Relaxed surfaces of IrCu7Pd12Pt12 (P4/mmm)

Miller indices refer to the conventional cell with roughly a = 7.7 Å, c = 7.7 Å. A slab's termination, or an adsorbate's site, needn't be the most stable one. Unless it was free, the lattice is the bulk crystal's, which may come from another functional.

A (111) slab (14 Cu, 2 Ir, 24 Pd and 24 Pt atoms), relaxed in r2SCAN with the first 32 atoms held:
64
Lattice="10.916 0 0 5.4767 9.4426 0 0 0 21.0383" pbc="T T F"
Pd 2.746 0.011 5.933
Pd 1.387 2.37 5.933
Pd 4.133 2.381 5.942
Pt 6.883 2.404 5.948
Pt 5.533 4.748 5.948
Cu 8.222 4.736 5.89
Pt 10.933 4.747 5.939
Pt 9.592 7.075 5.939
Pd 12.303 7.087 5.904
Cu 0.023 0.013 5.99
Cu 5.482 0.039 5.996
Pd 8.217 0.062 5.959
Pt 9.55 2.402 5.956
Cu 2.784 4.723 5.996
Pd 4.176 7.077 5.959
Pt 6.869 7.056 5.956
Cu 2.757 1.588 8.164
Pd 5.503 1.595 8.174
Cu 8.215 1.588 8.164
Pd 10.927 1.581 8.154
Pt 9.584 3.949 8.164
Pd 12.33 3.92 8.164
Pd 4.141 3.96 8.174
Pt 6.861 3.952 8.155
Cu 5.496 6.31 8.164
Pt 8.225 6.309 8.164
Ir 10.953 6.31 8.164
Pt 13.682 6.31 8.164
Pd 6.85 8.659 8.154
Pd 9.577 8.699 8.164
Pt 12.322 8.67 8.164
Pt 15.046 8.667 8.173
Pd 1.416 0.816 10.304
Pd 4.137 0.804 10.38
Pt 6.847 0.795 10.377
Pt 9.562 0.816 10.356
Pd 2.771 3.175 10.38
Cu 5.486 3.16 10.413
Pd 8.2 3.155 10.375
Cu 10.941 3.162 10.416
Pt 4.123 5.524 10.377
Pd 6.843 5.511 10.375
Pd 9.578 5.517 10.398
Pt 12.311 5.519 10.365
Pt 5.503 7.862 10.356
Cu 8.225 7.878 10.416
Pt 10.95 7.88 10.365
Cu 13.689 7.885 10.375
Ir 0.045 0.026 12.536
Cu 8.23 4.74 12.518
Pt 2.723 0.023 12.596
Cu 5.477 0.007 12.585
Pt 1.386 2.344 12.596
Pd 6.809 2.347 12.602
Pt 4.102 2.363 12.595
Pd 9.599 2.373 12.621
Cu 2.753 4.734 12.585
Pd 5.446 4.713 12.602
Pd 11.001 4.73 12.622
Pd 6.869 7.113 12.621
Pd 9.611 7.143 12.622
Pt 12.365 7.123 12.576
Pt 15.045 7.128 12.585
Pt 13.714 9.438 12.585

A (111) slab (14 Cu, 2 Ir, 24 Pd and 24 Pt atoms), relaxed in r2SCAN with the first 32 atoms held:
64
Lattice="10.916 0 0 5.4767 9.4426 0 0 0 21.0383" pbc="T T F"
Pt 2.736 0.026 5.913
Cu 5.487 0.013 5.932
Pt 8.245 0 5.926
Pt 1.395 2.354 5.913
Pt 4.116 2.371 5.926
Pd 6.82 2.355 5.933
Pd 9.61 2.384 5.908
Cu 2.765 4.74 5.932
Pd 5.459 4.718 5.933
Pd 11.009 4.733 5.906
Pt 4.136 7.132 5.926
Pd 6.884 7.117 5.908
Pd 9.618 7.149 5.906
Pt 12.373 7.127 5.938
Ir 0.053 0.031 5.955
Cu 8.232 4.742 6.009
Pd 4.141 0.811 8.133
Pt 6.861 0.795 8.147
Pt 9.584 0.805 8.147
Pd 2.779 3.175 8.133
Cu 5.496 3.166 8.147
Cu 10.953 3.166 8.147
Pt 4.13 5.536 8.147
Pd 9.577 5.517 8.12
Pt 12.322 5.526 8.147
Pt 5.505 7.887 8.147
Cu 8.234 7.887 8.147
Pt 10.963 7.887 8.147
Cu 13.692 7.887 8.147
Pd 1.414 0.815 8.174
Pd 8.212 3.156 8.161
Pd 6.85 5.52 8.161
Pd 5.504 1.604 10.346
Pd 12.341 3.918 10.346
Pd 4.149 3.956 10.346
Pt 9.59 3.954 10.343
Pt 8.232 6.312 10.343
Pd 9.581 8.71 10.346
Cu 2.775 1.598 10.406
Cu 8.224 1.585 10.355
Pd 10.944 1.586 10.359
Pt 6.873 3.959 10.351
Cu 5.497 6.319 10.355
Ir 10.961 6.314 10.38
Pt 13.691 6.314 10.36
Pd 6.863 8.671 10.359
Pt 12.331 8.675 10.36
Pt 15.054 8.671 10.357
Cu 0.036 0.021 12.529
Cu 5.489 0.045 12.523
Cu 2.793 4.726 12.523
Pd 2.757 0.015 12.592
Pd 8.226 0.068 12.567
Pd 1.396 2.377 12.592
Pd 4.149 2.39 12.595
Pt 6.896 2.412 12.564
Pt 9.562 2.406 12.555
Cu 8.233 4.742 12.622
Pt 10.942 4.749 12.58
Pt 5.547 4.755 12.564
Pd 4.186 7.082 12.567
Pt 6.879 7.065 12.555
Pt 9.598 7.082 12.58
Pd 12.314 7.093 12.626

A (111) slab with H2O added as an adsorbate (14 Cu, 2 H, 2 Ir, 1 O, 24 Pd and 24 Pt atoms), relaxed in r2SCAN with the first 32 atoms held:
67
Lattice="-5.4392 9.4426 0 -10.916 0 0 0 0 21.0383" pbc="T T F"
Pd -8.17 0.011 5.933
Pd -9.528 2.37 5.933
Pd -6.783 2.381 5.942
Pt -4.033 2.404 5.948
Cu -13.61 4.736 5.89
Pt -10.899 4.747 5.939
Pt -5.383 4.748 5.948
Pt -12.24 7.075 5.939
Pd -9.529 7.087 5.904
Cu -10.893 0.013 5.99
Cu -5.434 0.039 5.996
Pd -2.698 0.062 5.959
Pt -12.281 2.402 5.956
Cu -8.132 4.723 5.996
Pt -14.963 7.056 5.956
Pd -6.74 7.077 5.959
Pd -10.905 1.581 8.154
Cu -8.159 1.588 8.164
Pd -5.413 1.595 8.174
Cu -2.701 1.588 8.164
Pt -12.247 3.949 8.164
Pd -9.502 3.92 8.164
Pd -6.775 3.96 8.174
Pt -4.055 3.952 8.155
Pt -13.607 6.309 8.164
Ir -10.878 6.31 8.164
Pt -8.15 6.31 8.164
Cu -5.42 6.31 8.164
Pd -14.982 8.659 8.154
Pd -12.255 8.699 8.164
Pt -9.509 8.67 8.164
Pt -6.786 8.667 8.173
Pd -9.516 0.805 10.333
Pd -6.782 0.808 10.373
Pt -4.068 0.797 10.374
Pt -1.342 0.805 10.376
Cu -10.889 3.16 10.413
Pd -8.145 3.172 10.374
Cu -5.428 3.161 10.414
Pd -2.713 3.152 10.369
Pd -12.254 5.517 10.398
Pt -9.522 5.518 10.368
Pt -6.791 5.522 10.375
Pd -4.074 5.512 10.368
Cu -13.607 7.881 10.411
Pt -10.883 7.88 10.368
Cu -8.147 7.883 10.377
Pt -5.419 7.873 10.37
Cu -13.609 4.739 12.522
Ir -10.899 0.02 12.628
Pt -8.168 0.023 12.599
Cu -5.448 0.009 12.589
Pd -12.244 2.39 12.608
Pt -9.518 2.366 12.592
Pt -6.81 2.365 12.603
Pd -4.105 2.352 12.607
Pd -10.839 4.731 12.624
Cu -8.164 4.729 12.589
Pd -5.465 4.715 12.609
Pd -14.955 7.099 12.602
Pd -12.227 7.137 12.625
Pt -9.483 7.115 12.586
Pt -6.815 7.109 12.59
Pt -8.153 9.428 12.586
O -10.793 0.012 14.813
H -9.839 0.075 14.973
H -5.569 8.546 15.035

A (111) slab with H2O added as an adsorbate (14 Cu, 2 H, 2 Ir, 1 O, 24 Pd and 24 Pt atoms), relaxed in r2SCAN with the first 32 atoms held:
67
Lattice="-5.4392 9.4426 0 -10.916 0 0 0 0 21.0383" pbc="T T F"
Pt -8.18 0.026 5.913
Cu -5.429 0.013 5.932
Pt -2.671 0 5.926
Pd -12.222 2.384 5.908
Pt -9.521 2.354 5.913
Pt -6.8 2.371 5.926
Pd -4.096 2.355 5.933
Pd -10.822 4.733 5.906
Cu -8.151 4.74 5.932
Pd -5.457 4.718 5.933
Pd -14.948 7.117 5.908
Pd -12.214 7.149 5.906
Pt -9.459 7.127 5.938
Pt -6.78 7.132 5.926
Ir -10.863 0.031 5.955
Cu -13.6 4.742 6.009
Pd -6.775 0.811 8.133
Pt -4.055 0.795 8.147
Pt -1.331 0.805 8.147
Cu -10.878 3.166 8.147
Pd -8.137 3.175 8.133
Cu -5.42 3.166 8.147
Pd -12.255 5.517 8.12
Pt -9.509 5.526 8.147
Pt -6.786 5.536 8.147
Cu -13.598 7.887 8.147
Pt -10.869 7.887 8.147
Cu -8.14 7.887 8.147
Pt -5.411 7.887 8.147
Pd -9.502 0.815 8.174
Pd -2.704 3.156 8.161
Pd -4.066 5.52 8.161
Pd -5.412 1.602 10.347
Pd -9.492 3.915 10.348
Pt -12.244 3.953 10.341
Pd -6.768 3.958 10.346
Pt -13.603 6.311 10.341
Pd -12.255 8.711 10.348
Pd -10.89 1.586 10.361
Cu -8.144 1.597 10.409
Cu -2.695 1.586 10.358
Pt -4.045 3.958 10.352
Ir -10.859 6.322 10.41
Pt -8.144 6.318 10.364
Cu -5.418 6.315 10.356
Pd -14.972 8.67 10.361
Pt -9.5 8.671 10.367
Pt -6.78 8.672 10.356
Cu -10.88 0.021 12.537
Cu -5.437 0.049 12.516
Cu -8.125 4.716 12.512
Pd -8.162 0.015 12.601
Pd -2.684 0.07 12.57
Pt -12.27 2.397 12.561
Pd -9.52 2.376 12.602
Pd -6.771 2.388 12.6
Pt -4.024 2.409 12.57
Cu -13.608 4.737 12.622
Pt -10.907 4.733 12.587
Pt -5.377 4.753 12.573
Pt -14.965 7.069 12.562
Pt -12.26 7.073 12.582
Pd -6.724 7.081 12.565
Pd -9.542 7.082 12.68
O -9.283 7.13 14.997
H -8.34 6.971 15.127
H -9.718 6.303 15.241

A (111) slab with NH3 added as an adsorbate (14 Cu, 3 H, 2 Ir, 1 N, 24 Pd and 24 Pt atoms), relaxed in r2SCAN with the first 32 atoms held:
68
Lattice="-5.4392 9.4426 0 -10.916 0 0 0 0 21.0383" pbc="T T F"
Pd -8.17 0.011 5.933
Pd -9.528 2.37 5.933
Pd -6.783 2.381 5.942
Pt -4.033 2.404 5.948
Cu -13.61 4.736 5.89
Pt -10.899 4.747 5.939
Pt -5.383 4.748 5.948
Pt -12.24 7.075 5.939
Pd -9.529 7.087 5.904
Cu -10.893 0.013 5.99
Cu -5.434 0.039 5.996
Pd -2.698 0.062 5.959
Pt -12.281 2.402 5.956
Cu -8.132 4.723 5.996
Pt -14.963 7.056 5.956
Pd -6.74 7.077 5.959
Pd -10.905 1.581 8.154
Cu -8.159 1.588 8.164
Pd -5.413 1.595 8.174
Cu -2.701 1.588 8.164
Pt -12.247 3.949 8.164
Pd -9.502 3.92 8.164
Pd -6.775 3.96 8.174
Pt -4.055 3.952 8.155
Pt -13.607 6.309 8.164
Ir -10.878 6.31 8.164
Pt -8.15 6.31 8.164
Cu -5.42 6.31 8.164
Pd -14.982 8.659 8.154
Pd -12.255 8.699 8.164
Pt -9.509 8.67 8.164
Pt -6.786 8.667 8.173
Pd -9.522 0.803 10.344
Pd -6.783 0.806 10.375
Pt -4.067 0.799 10.376
Pt -1.342 0.803 10.373
Cu -10.886 3.16 10.41
Pd -8.145 3.17 10.375
Cu -5.427 3.162 10.415
Pd -2.713 3.153 10.37
Pd -12.253 5.518 10.397
Pt -9.52 5.519 10.368
Pt -6.789 5.524 10.376
Pd -4.073 5.514 10.37
Cu -13.607 7.883 10.41
Pt -10.881 7.881 10.367
Cu -8.145 7.884 10.376
Pt -5.418 7.879 10.373
Cu -13.605 4.739 12.524
Pt -8.162 0.025 12.597
Cu -5.442 0.011 12.588
Pd -12.237 2.391 12.601
Pt -9.512 2.37 12.598
Pt -6.804 2.368 12.604
Pd -4.099 2.355 12.609
Pd -10.837 4.731 12.624
Cu -8.161 4.73 12.588
Pd -5.459 4.716 12.61
Pd -14.95 7.101 12.602
Pd -12.223 7.137 12.624
Pt -9.479 7.115 12.586
Pt -6.811 7.108 12.587
Pt -8.147 9.427 12.587
Ir -10.887 0.017 12.685
N -10.851 0.033 14.779
H -10.033 0.534 15.11
H -0.771 0.485 15.135
H -5.345 8.523 15.128

A (111) slab with NH3 added as an adsorbate (14 Cu, 3 H, 2 Ir, 1 N, 24 Pd and 24 Pt atoms), relaxed in r2SCAN with the first 32 atoms held:
68
Lattice="-5.4392 9.4426 0 -10.916 0 0 0 0 21.0383" pbc="T T F"
Pt -8.18 0.026 5.913
Cu -5.429 0.013 5.932
Pt -2.671 0 5.926
Pd -12.222 2.384 5.908
Pt -9.521 2.354 5.913
Pt -6.8 2.371 5.926
Pd -4.096 2.355 5.933
Pd -10.822 4.733 5.906
Cu -8.151 4.74 5.932
Pd -5.457 4.718 5.933
Pd -14.948 7.117 5.908
Pd -12.214 7.149 5.906
Pt -9.459 7.127 5.938
Pt -6.78 7.132 5.926
Ir -10.863 0.031 5.955
Cu -13.6 4.742 6.009
Pd -6.775 0.811 8.133
Pt -4.055 0.795 8.147
Pt -1.331 0.805 8.147
Cu -10.878 3.166 8.147
Pd -8.137 3.175 8.133
Cu -5.42 3.166 8.147
Pd -12.255 5.517 8.12
Pt -9.509 5.526 8.147
Pt -6.786 5.536 8.147
Cu -13.598 7.887 8.147
Pt -10.869 7.887 8.147
Cu -8.14 7.887 8.147
Pt -5.411 7.887 8.147
Pd -9.502 0.815 8.174
Pd -2.704 3.156 8.161
Pd -4.066 5.52 8.161
Pd -5.416 1.605 10.342
Pd -9.497 3.919 10.341
Pt -12.246 3.951 10.346
Pd -6.772 3.956 10.35
Pd -10.891 1.584 10.36
Cu -8.141 1.599 10.398
Cu -2.695 1.586 10.362
Pt -4.047 3.962 10.351
Pt -13.587 6.312 10.371
Ir -10.899 6.327 10.42
Pt -8.15 6.312 10.354
Cu -5.422 6.312 10.352
Pd -14.969 8.667 10.356
Pd -12.25 8.701 10.361
Pt -9.501 8.673 10.36
Pt -6.78 8.669 10.355
Cu -10.886 0.017 12.534
Cu -5.414 0.061 12.504
Cu -8.127 4.718 12.526
Pd -8.177 0.03 12.583
Pd -2.691 0.063 12.575
Pt -12.267 2.393 12.567
Pd -9.516 2.372 12.594
Pd -6.77 2.384 12.602
Pt -4.023 2.402 12.573
Cu -13.608 4.721 12.598
Pt -10.871 4.724 12.586
Pt -5.379 4.747 12.574
Pd -9.504 7.083 12.623
Pd -6.744 7.075 12.567
Pt -4.078 7.068 12.55
Pt -12.233 7.074 12.686
N -12.35 7.213 14.82
H -13.326 7.235 15.097
H -11.903 6.397 15.223
H -11.889 8.05 15.16
